Relaxed structures from a DFT study of tailed-C7 adsorbed on Rh(111)

They can include metastable forms and reference structures, such as a clean host or a free molecule. Learned potentials proposed many of the starting structures, and made any amorphous part.

A slab (C7Rh64), relaxed in rev-vdW-DF2 with the first 32 atoms held:
71
Lattice="10.7803 0 0 -5.3901 9.336 0 0 0 22.5" pbc="T T F"
Rh 0 1.556 6
Rh 2.695 1.556 6
Rh 5.39 1.556 6
Rh 8.085 1.556 6
Rh -1.347 3.89 6
Rh 1.347 3.89 6
Rh 4.043 3.89 6
Rh 6.738 3.89 6
Rh -2.695 6.224 6
Rh 0 6.224 6
Rh 2.695 6.224 6
Rh 5.39 6.224 6
Rh -4.043 8.558 6
Rh -1.348 8.558 6
Rh 1.348 8.558 6
Rh 4.043 8.558 6
Rh 1.347 0.778 8.2
Rh 4.043 0.778 8.2
Rh 6.738 0.778 8.2
Rh 9.433 0.778 8.2
Rh 0 3.112 8.2
Rh 2.695 3.112 8.2
Rh 5.39 3.112 8.2
Rh 8.085 3.112 8.2
Rh -1.347 5.446 8.2
Rh 1.347 5.446 8.2
Rh 4.043 5.446 8.2
Rh 6.738 5.446 8.2
Rh -2.695 7.78 8.2
Rh 0 7.78 8.2
Rh 2.695 7.78 8.2
Rh 5.39 7.78 8.2
Rh -2.686 4.656 10.322
Rh 0.022 4.676 10.347
Rh -4.056 7.029 10.323
Rh 8.062 0.024 10.387
Rh 10.771 0.012 10.364
Rh 1.337 2.329 10.378
Rh 4.039 2.328 10.38
Rh 6.732 2.345 10.408
Rh 9.423 2.33 10.351
Rh 2.695 4.674 10.37
Rh 5.395 4.666 10.38
Rh -1.339 7.003 10.363
Rh 1.335 7.007 10.389
Rh 4.023 7.013 10.36
Rh -2.691 9.329 10.388
Rh -0.021 9.325 10.403
Rh -2.853 6.218 12.435
Rh -1.308 3.909 12.46
Rh 2.704 6.233 12.541
Rh 5.324 6.252 12.525
Rh -4.115 8.576 12.536
Rh 4.012 8.563 12.529
Rh 2.717 1.509 12.554
Rh 5.349 1.539 12.558
Rh 1.483 3.825 12.625
Rh 4.062 3.893 12.555
Rh 1.363 8.596 12.557
Rh 0.022 1.483 12.665
Rh 8.014 1.576 12.704
Rh 6.682 3.945 12.726
Rh 0.072 6.279 12.753
Rh -1.412 8.506 12.777
C -1.715 6.785 13.861
C -0.645 2.624 14.162
C 8.698 2.865 14.169
C 0.247 3.754 14.194
C 8.146 4.21 14.192
C -0.282 5.048 14.273
C -1.694 5.386 14.403

A slab (C7Rh64), relaxed in rev-vdW-DF2 with the first 32 atoms held:
71
Lattice="10.7803 0 0 -5.3901 9.336 0 0 0 22.5" pbc="T T F"
Rh 0 1.556 6
Rh 2.695 1.556 6
Rh 5.39 1.556 6
Rh 8.085 1.556 6
Rh -1.347 3.89 6
Rh 1.347 3.89 6
Rh 4.043 3.89 6
Rh 6.738 3.89 6
Rh -2.695 6.224 6
Rh 0 6.224 6
Rh 2.695 6.224 6
Rh 5.39 6.224 6
Rh -4.043 8.558 6
Rh -1.348 8.558 6
Rh 1.348 8.558 6
Rh 4.043 8.558 6
Rh 1.347 0.778 8.2
Rh 4.043 0.778 8.2
Rh 6.738 0.778 8.2
Rh 9.433 0.778 8.2
Rh 0 3.112 8.2
Rh 2.695 3.112 8.2
Rh 5.39 3.112 8.2
Rh 8.085 3.112 8.2
Rh -1.347 5.446 8.2
Rh 1.347 5.446 8.2
Rh 4.043 5.446 8.2
Rh 6.738 5.446 8.2
Rh -2.695 7.78 8.2
Rh 0 7.78 8.2
Rh 2.695 7.78 8.2
Rh 5.39 7.78 8.2
Rh 5.384 4.644 10.347
Rh -1.32 6.999 10.33
Rh 4.04 7.008 10.346
Rh 6.72 6.999 10.324
Rh 5.404 0.013 10.359
Rh 8.113 0.005 10.389
Rh 1.341 2.339 10.373
Rh 4.045 2.33 10.369
Rh 6.749 2.341 10.39
Rh -1.346 2.357 10.399
Rh -0.013 4.663 10.385
Rh 2.691 4.679 10.389
Rh 8.074 4.66 10.358
Rh 1.36 7.005 10.363
Rh -5.384 9.334 10.415
Rh -2.705 9.333 10.379
Rh -2.636 6.364 12.437
Rh 2.669 1.538 12.547
Rh 5.387 1.543 12.536
Rh 5.364 6.176 12.463
Rh 0.036 6.265 12.531
Rh -1.306 8.6 12.524
Rh 1.348 8.585 12.532
Rh 8.106 1.525 12.561
Rh -0.011 1.6 12.567
Rh 3.908 3.8 12.627
Rh 1.279 3.891 12.554
Rh 6.733 3.8 12.746
Rh 2.604 6.257 12.665
Rh -3.985 8.576 12.722
Rh 4.074 8.607 12.703
Rh -1.382 3.967 12.761
C -2.713 5.092 13.861
C 4.462 4.911 14.189
C 3.929 6.25 14.16
C 6.299 7.175 14.188
C 4.859 7.372 14.17
C 5.847 4.72 14.273
C 6.849 5.772 14.406

A slab (C7Rh64), relaxed in rev-vdW-DF2 with the first 32 atoms held:
71
Lattice="10.7803 0 0 -5.3901 9.336 0 0 0 22.5" pbc="T T F"
Rh 0 1.556 6
Rh 2.695 1.556 6
Rh 5.39 1.556 6
Rh 8.085 1.556 6
Rh -1.347 3.89 6
Rh 1.347 3.89 6
Rh 4.043 3.89 6
Rh 6.738 3.89 6
Rh -2.695 6.224 6
Rh 0 6.224 6
Rh 2.695 6.224 6
Rh 5.39 6.224 6
Rh -4.043 8.558 6
Rh -1.348 8.558 6
Rh 1.348 8.558 6
Rh 4.043 8.558 6
Rh 1.347 0.778 8.2
Rh 4.043 0.778 8.2
Rh 6.738 0.778 8.2
Rh 9.433 0.778 8.2
Rh 0 3.112 8.2
Rh 2.695 3.112 8.2
Rh 5.39 3.112 8.2
Rh 8.085 3.112 8.2
Rh -1.347 5.446 8.2
Rh 1.347 5.446 8.2
Rh 4.043 5.446 8.2
Rh 6.738 5.446 8.2
Rh -2.695 7.78 8.2
Rh 0 7.78 8.2
Rh 2.695 7.78 8.2
Rh 5.39 7.78 8.2
Rh 6.738 2.326 10.341
Rh -2.676 4.697 10.33
Rh 5.387 4.66 10.32
Rh 4.022 7 10.339
Rh 2.686 0 10.388
Rh 5.374 0.026 10.412
Rh 1.356 2.334 10.373
Rh 4.049 2.346 10.419
Rh 9.436 2.326 10.363
Rh 0.006 4.676 10.362
Rh 2.7 4.674 10.393
Rh -1.369 7.007 10.399
Rh 1.333 7.016 10.371
Rh 6.731 6.997 10.368
Rh 2.687 9.323 10.369
Rh 5.394 9.317 10.389
Rh 6.83 3.804 12.436
Rh 8.128 1.514 12.54
Rh 0.004 1.562 12.537
Rh -1.334 3.868 12.518
Rh 1.294 3.873 12.549
Rh 5.319 6.198 12.464
Rh 1.314 8.588 12.543
Rh 2.644 1.514 12.561
Rh -0.049 6.225 12.558
Rh 2.536 6.24 12.633
Rh -1.357 8.569 12.552
Rh 4.018 8.635 12.645
Rh -2.691 6.126 12.706
Rh -4.003 8.528 12.706
Rh 5.417 1.588 12.788
Rh 3.93 3.809 12.813
C 5.695 3.353 13.906
C 6.638 5.892 14.202
C 3.76 6.375 14.201
C 6.088 7.243 14.164
C 4.659 7.497 14.155
C 4.271 5.082 14.32
C 5.687 4.744 14.441

A slab (C7Rh64), relaxed in rev-vdW-DF2 with the first 32 atoms held:
71
Lattice="10.7803 0 0 -5.3901 9.336 0 0 0 22.5" pbc="T T F"
Rh 0 1.556 6
Rh 2.695 1.556 6
Rh 5.39 1.556 6
Rh 8.085 1.556 6
Rh -1.347 3.89 6
Rh 1.347 3.89 6
Rh 4.043 3.89 6
Rh 6.738 3.89 6
Rh -2.695 6.224 6
Rh 0 6.224 6
Rh 2.695 6.224 6
Rh 5.39 6.224 6
Rh -4.043 8.558 6
Rh -1.348 8.558 6
Rh 1.348 8.558 6
Rh 4.043 8.558 6
Rh 1.347 0.778 8.2
Rh 4.043 0.778 8.2
Rh 6.738 0.778 8.2
Rh 9.433 0.778 8.2
Rh 0 3.112 8.2
Rh 2.695 3.112 8.2
Rh 5.39 3.112 8.2
Rh 8.085 3.112 8.2
Rh -1.347 5.446 8.2
Rh 1.347 5.446 8.2
Rh 4.043 5.446 8.2
Rh 6.738 5.446 8.2
Rh -2.695 7.78 8.2
Rh 0 7.78 8.2
Rh 2.695 7.78 8.2
Rh 5.39 7.78 8.2
Rh 4.048 2.341 10.32
Rh 6.745 2.338 10.341
Rh 1.339 2.353 10.338
Rh -0.016 9.305 10.331
Rh 0.019 0.006 10.389
Rh 2.696 0.008 10.366
Rh 8.094 0.001 10.364
Rh -1.34 2.348 10.369
Rh -0.02 4.674 10.371
Rh 2.692 4.661 10.393
Rh 5.382 4.656 10.419
Rh 8.055 4.669 10.412
Rh -4.047 7.01 10.388
Rh -1.363 7.018 10.399
Rh 1.343 6.992 10.362
Rh 4.047 6.995 10.373
Rh 5.512 1.519 12.435
Rh 8.144 1.541 12.54
Rh 2.682 1.626 12.458
Rh -1.391 3.904 12.543
Rh 2.683 6.279 12.549
Rh 1.374 8.557 12.518
Rh 4.039 8.552 12.537
Rh -0.077 1.54 12.644
Rh 1.256 4.018 12.634
Rh -2.71 6.226 12.552
Rh -0.026 6.266 12.558
Rh 5.401 6.288 12.562
Rh -3.997 8.54 12.707
Rh -1.261 8.604 12.707
Rh 6.721 3.851 12.789
Rh 4.052 4.026 12.818
C 5.333 2.726 13.905
C 2.163 0.446 14.164
C 3.606 0.647 14.201
C 1.23 1.558 14.153
C 1.752 2.897 14.207
C 3.126 3.104 14.337
C 4.124 2.045 14.447

A slab (C7Rh64), relaxed in rev-vdW-DF2 with the first 32 atoms held:
71
Lattice="10.7803 0 0 -5.3901 9.336 0 0 0 22.5" pbc="T T F"
Rh 0 1.556 6
Rh 2.695 1.556 6
Rh 5.39 1.556 6
Rh 8.085 1.556 6
Rh -1.347 3.89 6
Rh 1.347 3.89 6
Rh 4.043 3.89 6
Rh 6.738 3.89 6
Rh -2.695 6.224 6
Rh 0 6.224 6
Rh 2.695 6.224 6
Rh 5.39 6.224 6
Rh -4.043 8.558 6
Rh -1.348 8.558 6
Rh 1.348 8.558 6
Rh 4.043 8.558 6
Rh 1.347 0.778 8.2
Rh 4.043 0.778 8.2
Rh 6.738 0.778 8.2
Rh 9.433 0.778 8.2
Rh 0 3.112 8.2
Rh 2.695 3.112 8.2
Rh 5.39 3.112 8.2
Rh 8.085 3.112 8.2
Rh -1.347 5.446 8.2
Rh 1.347 5.446 8.2
Rh 4.043 5.446 8.2
Rh 6.738 5.446 8.2
Rh -2.695 7.78 8.2
Rh 0 7.78 8.2
Rh 2.695 7.78 8.2
Rh 5.39 7.78 8.2
Rh 6.726 2.344 10.316
Rh 2.696 9.323 10.35
Rh 2.693 0.007 10.371
Rh 5.405 0.01 10.393
Rh 10.773 0.007 10.379
Rh -1.33 2.347 10.356
Rh 1.324 2.33 10.391
Rh 4.032 2.347 10.355
Rh -0.023 4.672 10.4
Rh 2.673 4.674 10.367
Rh 5.373 4.668 10.351
Rh 8.084 4.654 10.387
Rh -1.349 7.008 10.371
Rh 1.333 7.025 10.4
Rh 4.029 7.004 10.354
Rh 6.732 7.007 10.372
Rh 8.099 1.565 12.407
Rh 2.71 1.566 12.546
Rh 1.337 3.914 12.541
Rh 3.972 3.935 12.521
Rh -2.698 6.23 12.54
Rh 2.677 6.237 12.534
Rh 5.376 6.221 12.536
Rh -3.997 8.531 12.545
Rh -1.325 8.564 12.55
Rh 5.291 1.55 12.598
Rh 6.678 3.99 12.592
Rh -0.015 6.258 12.556
Rh 4.079 8.474 12.579
Rh 0.113 1.541 12.744
Rh -1.4 3.923 12.784
Rh 1.382 8.615 12.829
C 6.588 2.422 13.729
C 7.851 0.375 14.303
C 8.939 2.724 14.389
C 3.768 9.165 14.403
C 7.712 1.867 14.454
C 10.216 0.7 14.57
C -0.656 2.045 14.593
